Relaxed structures: P63/mmc BN(0001) on P63mc InN(10-10)

11 cells of BN(0001) on 3 of InN(10-10), with [5-4-10] along [1-21-3]; the film is strained by +4.8% and −2.7% in the plane and +0.8% along its normal. The learned potential PET-MAD placed the film on the substrate, for up to three pairs of terminations. DFT then relaxed up to 6 Å on each side of the interface, with the rest of the substrate held and the rest of the film rigid, and the same atoms of each slab alone.

The interface (66 B, 48 In and 114 N atoms), relaxed in r2SCAN+rVV10:
228
Lattice="3.5404 5.723 0 -7.0808 5.723 0 0 0 56" pbc="T T F"
N -1.771 3.538 7.248
N 1.769 3.538 7.248
N -1.771 9.261 7.248
In -5.313 5.551 7.537
In -1.772 5.551 7.537
In 1.768 5.551 7.537
In -3.54 2.881 8.179
In 0 2.881 8.179
In -3.54 8.604 8.179
N -0.002 0.724 8.263
N -3.542 6.447 8.263
N -0.002 6.447 8.263
N -3.541 3.559 10.296
N -0.001 3.559 10.296
N -3.541 9.282 10.296
In -3.542 5.714 10.364
In -0.001 5.714 10.364
In -3.542 11.437 10.364
In -1.771 2.888 11.314
In 1.77 2.888 11.314
N -5.312 6.438 11.324
N -1.772 6.438 11.324
N 1.769 6.438 11.324
In -1.771 8.611 11.314
N -1.77 3.566 13.369
N 1.77 3.566 13.369
In -5.311 5.734 13.369
In -1.77 5.734 13.369
In 1.77 5.734 13.369
N -1.77 9.289 13.369
N 0 0.705 14.391
In -3.54 2.872 14.391
In 0 2.872 14.391
N -3.54 6.428 14.391
N 0 6.428 14.391
In -3.54 8.595 14.391
In 0 0.011 16.435
N -3.54 3.566 16.435
N 0 3.566 16.435
In -3.54 5.734 16.435
In 0 5.734 16.435
N -3.54 9.289 16.435
In -1.77 2.872 17.457
In 1.77 2.872 17.457
N -5.311 6.428 17.457
N -1.77 6.428 17.457
N 1.77 6.428 17.457
In -1.77 8.595 17.457
N -1.77 3.566 19.502
N 1.77 3.566 19.502
In -5.311 5.734 19.502
In -1.77 5.734 19.502
In 1.77 5.734 19.502
N -1.77 9.289 19.502
N 0 0.705 20.523
In -3.54 2.872 20.523
In 0 2.872 20.523
N -3.54 6.428 20.523
N 0 6.428 20.523
In -3.54 8.595 20.523
In 0 0.011 22.568
N -3.54 3.566 22.568
N 0 3.566 22.568
In -3.54 5.734 22.568
In 0 5.734 22.568
N -3.54 9.289 22.568
In -1.77 2.872 23.59
In 1.77 2.872 23.59
N -5.311 6.428 23.59
N -1.77 6.428 23.59
N 1.77 6.428 23.59
In -1.77 8.595 23.59
N -1.768 3.577 25.628
N 1.768 3.59 25.62
In -5.272 5.733 25.639
In -1.794 5.744 25.646
N -1.752 9.291 25.629
In 1.764 5.762 25.655
N 0.043 0.707 26.594
In -3.524 2.87 26.636
In 0.004 2.861 26.611
N -0.04 6.431 26.642
In -3.541 8.572 26.575
N -3.537 6.411 26.757
N -3.541 9.289 28.615
N -3.497 3.64 28.699
N -0.002 3.562 28.68
In -7.061 5.731 28.655
In -0.02 5.719 28.721
In -3.504 5.788 28.893
N 1.782 6.402 29.422
In -1.758 2.712 29.532
In -5.297 8.53 29.529
In -1.763 8.582 29.475
N -5.384 6.402 29.817
N -1.673 6.505 29.844
B -5.616 6.218 31.469
B -1.512 6.629 31.514
N -2.661 10.522 31.791
N 0.548 1.711 31.91
N -0.089 6.872 31.947
N -2.347 7.95 31.864
N -4.605 8.966 31.947
N -4.242 6.361 32.047
B -3.74 7.72 32.003
B -1.846 9.327 31.983
B -4.055 10.374 31.997
B -0.838 1.48 32.084
N -1.71 2.711 32.066
B 1.042 3.07 32.071
N -3.966 3.75 32.065
B -1.191 4.119 32.119
N 0.231 4.29 32.099
B -3.431 5.144 32.099
N -2.027 5.279 32.054
B 0.759 5.685 32.081
B 0.39 8.235 32.084
N 2.184 5.836 32.198
N -0.96 1.463 35.285
B 0.456 1.638 35.273
B -1.795 2.68 35.288
N 0.971 3.025 35.271
B -4.053 3.72 35.264
N -1.284 4.066 35.282
B 0.131 4.241 35.282
N -3.536 5.103 35.267
B -2.122 5.284 35.27
N 0.646 5.625 35.285
B 2.062 5.802 35.28
N -5.788 6.146 35.272
B -4.373 6.321 35.254
N -1.603 6.665 35.278
B -0.19 6.844 35.275
N -3.859 7.708 35.262
B -2.441 7.879 35.262
N 0.33 8.229 35.273
B -4.694 8.925 35.272
N -1.928 9.266 35.257
N -4.178 10.309 35.275
B -2.762 10.486 35.267
B -0.798 1.467 38.535
N 0.617 1.643 38.535
B -3.051 2.508 38.535
N -1.636 2.684 38.535
B 1.133 3.028 38.535
N -3.889 3.724 38.535
B -1.12 4.069 38.535
N 0.295 4.244 38.535
B -3.373 5.109 38.535
N -1.958 5.285 38.535
B 0.811 5.63 38.535
N 2.226 5.805 38.535
B -5.626 6.15 38.535
N -4.211 6.325 38.535
B -1.442 6.67 38.535
N -0.027 6.846 38.535
B -3.695 7.711 38.535
N -2.28 7.886 38.535
N -4.533 8.927 38.535
B -1.764 9.271 38.535
B -4.017 10.312 38.535
N -2.602 10.488 38.535
N -0.807 1.465 41.794
B 0.608 1.641 41.794
N -3.06 2.505 41.794
B -1.645 2.681 41.794
N 1.124 3.026 41.794
B -3.898 3.722 41.794
N -1.129 4.066 41.794
B 0.286 4.242 41.794
N -3.382 5.107 41.794
B -1.967 5.283 41.794
N 0.802 5.627 41.794
B 2.217 5.803 41.794
N -5.635 6.147 41.794
B -4.22 6.323 41.794
N -1.451 6.668 41.794
B -0.036 6.843 41.794
N -3.704 7.708 41.794
B -2.289 7.884 41.794
B -4.542 8.925 41.794
N -1.773 9.269 41.794
N -4.026 10.309 41.794
B -2.611 10.485 41.794
B -0.771 1.469 45.176
N 0.643 1.645 45.175
B -3.024 2.509 45.176
N -1.61 2.686 45.175
B 1.16 3.03 45.176
N -3.863 3.726 45.175
B -1.093 4.07 45.176
N 0.321 4.247 45.175
B -3.346 5.111 45.176
N -1.932 5.287 45.175
B 0.838 5.631 45.176
N 2.253 5.807 45.175
B -5.599 6.151 45.176
N -4.185 6.328 45.175
B -1.415 6.671 45.176
N 0 6.848 45.175
B -3.668 7.712 45.176
N -2.253 7.888 45.175
N -4.506 8.929 45.175
B -1.737 9.273 45.176
B -3.99 10.313 45.176
N -2.575 10.49 45.175
N -0.814 1.447 48.547
B 0.601 1.622 48.546
N -3.067 2.487 48.547
B -1.652 2.663 48.546
N 1.117 3.007 48.547
B -3.905 3.703 48.546
N -1.136 4.048 48.547
B 0.279 4.224 48.546
N -3.389 5.088 48.547
B -1.974 5.264 48.546
N 0.795 5.609 48.547
B 2.21 5.785 48.546
N -5.642 6.129 48.547
B -4.227 6.305 48.546
N -1.458 6.649 48.547
B -0.043 6.825 48.546
N -3.711 7.69 48.547
B -2.296 7.866 48.546
B -4.549 8.906 48.546
N -1.78 9.251 48.547
N -4.033 10.291 48.547
B -2.618 10.467 48.546

The strained slab of P63/mmc BN(0001) alone (66 B and 66 N atoms), relaxed in r2SCAN+rVV10:
132
Lattice="3.5404 5.723 0 -7.0808 5.723 0 0 0 30.24" pbc="T T F"
B -0.837 1.436 6.744
N 0.578 1.612 6.743
N -1.675 2.652 6.743
B 1.094 2.997 6.744
N -3.928 3.693 6.743
B -1.159 4.037 6.744
N 0.255 4.213 6.743
B -3.412 5.078 6.744
N -1.997 5.254 6.743
B 0.772 5.598 6.744
N 2.187 5.774 6.743
B -5.664 6.119 6.744
N -4.25 6.295 6.743
B -1.481 6.639 6.744
N -0.066 6.815 6.743
B -3.733 7.68 6.744
N -2.319 7.856 6.743
B 0.451 8.2 6.744
N -4.572 8.896 6.743
B -1.802 9.24 6.744
B -4.055 10.281 6.744
N -2.641 10.457 6.743
N -0.9 1.432 10.101
B 0.515 1.608 10.101
B -1.737 2.649 10.101
N 1.031 2.993 10.101
B -3.99 3.689 10.101
N -1.222 4.034 10.101
B 0.194 4.21 10.101
N -3.474 5.074 10.101
B -2.059 5.25 10.101
N 0.709 5.594 10.101
B 2.125 5.77 10.101
N -5.728 6.114 10.101
B -4.313 6.29 10.101
N -1.543 6.635 10.101
B -0.128 6.811 10.101
N -3.796 7.675 10.101
B -2.381 7.851 10.101
N 0.388 8.196 10.101
B -4.635 8.892 10.101
N -1.865 9.236 10.101
N -4.119 10.276 10.101
B -2.704 10.452 10.101
B -0.878 1.449 13.484
N 0.537 1.625 13.484
N -1.716 2.666 13.484
B 1.053 3.01 13.484
N -3.969 3.706 13.484
B -1.2 4.051 13.484
N 0.215 4.226 13.484
B -3.453 5.091 13.484
N -2.038 5.267 13.484
B 0.731 5.612 13.484
N 2.147 5.787 13.484
B -5.706 6.132 13.484
N -4.291 6.308 13.484
B -1.522 6.652 13.484
N -0.107 6.828 13.484
B -3.775 7.693 13.484
N -2.36 7.868 13.484
B 0.409 8.213 13.484
N -4.612 8.909 13.484
B -1.844 9.253 13.484
B -4.097 10.294 13.484
N -2.681 10.47 13.484
N -0.887 1.447 16.744
B 0.528 1.623 16.744
B -1.725 2.663 16.744
N 1.044 3.007 16.744
B -3.978 3.704 16.744
N -1.209 4.048 16.744
B 0.206 4.224 16.744
N -3.462 5.089 16.744
B -2.047 5.265 16.744
N 0.722 5.609 16.744
B 2.137 5.785 16.744
N -5.715 6.129 16.744
B -4.3 6.305 16.744
N -1.531 6.649 16.744
B -0.116 6.825 16.744
N -3.784 7.69 16.744
B -2.369 7.866 16.744
N 0.4 8.21 16.744
B -4.622 8.907 16.744
N -1.853 9.251 16.744
N -4.106 10.291 16.744
B -2.691 10.467 16.744
B -0.851 1.451 20.125
N 0.563 1.627 20.125
N -1.69 2.668 20.125
B 1.08 3.012 20.125
N -3.943 3.708 20.125
B -1.173 4.052 20.125
N 0.242 4.229 20.125
B -3.426 5.093 20.125
N -2.011 5.269 20.125
B 0.758 5.613 20.125
N 2.173 5.789 20.125
B -5.679 6.133 20.125
N -4.264 6.31 20.125
B -1.495 6.654 20.125
N -0.08 6.83 20.125
B -3.748 7.694 20.125
N -2.333 7.87 20.125
B 0.436 8.214 20.125
N -4.586 8.911 20.125
B -1.817 9.255 20.125
B -4.07 10.296 20.125
N -2.655 10.472 20.125
N -0.894 1.429 23.497
B 0.521 1.604 23.496
B -1.732 2.645 23.496
N 1.037 2.989 23.497
B -3.985 3.685 23.496
N -1.216 4.03 23.497
B 0.199 4.206 23.496
N -3.469 5.071 23.497
B -2.054 5.246 23.496
N 0.715 5.591 23.497
B 2.13 5.766 23.496
N -5.722 6.111 23.497
B -4.307 6.287 23.496
N -1.538 6.631 23.497
B -0.123 6.807 23.496
N -3.791 7.672 23.497
B -2.376 7.848 23.496
N 0.393 8.192 23.497
B -4.629 8.888 23.496
N -1.86 9.233 23.497
N -4.113 10.273 23.497
B -2.698 10.449 23.496
